Relaxed structures from a DFT study of the aqueous equilibrium [VOF2(HF)(H2O)2]⁺ + HF ⇌ [VOF2(HF)2(H2O)]⁺ + H2O

They can include metastable forms and fragments. Learned potentials proposed many of the starting structures.

A dissolved species (4 F, 4 H, 2 O and 1 V atoms, charge +1, singlet), relaxed in B3LYP-D4 in a continuum of water:
11
pbc="F F F"
V -0.758 -0.017 0.434
F -2.258 -0.755 0.079
F -1.23 0.704 1.91
F -0.973 1.381 -0.564
F 0.009 -1.414 1.106
O 1.101 0.799 0.701
O -0.015 -0.791 -1.309
H 1.388 1.539 0.134
H 0.685 -1.471 -1.282
H 1.872 0.219 0.847
H 0.18 -0.193 -2.054

A dissolved species (4 F, 4 H, 2 O and 1 V atoms, charge +1, singlet), relaxed in B3LYP-D4 in a continuum of water:
11
pbc="F F F"
V -0.278 -0.767 0.466
F 1.035 -1.225 1.513
F 1.565 -0.375 -0.999
F 0.493 1.191 1.198
F -0.437 -2.208 -0.476
O -1.522 -0.771 1.378
O -0.989 0.445 -0.9
H 2.377 -0.038 -0.654
H 0.066 1.98 0.893
H -1.837 0.917 -0.796
H -0.473 0.851 -1.623
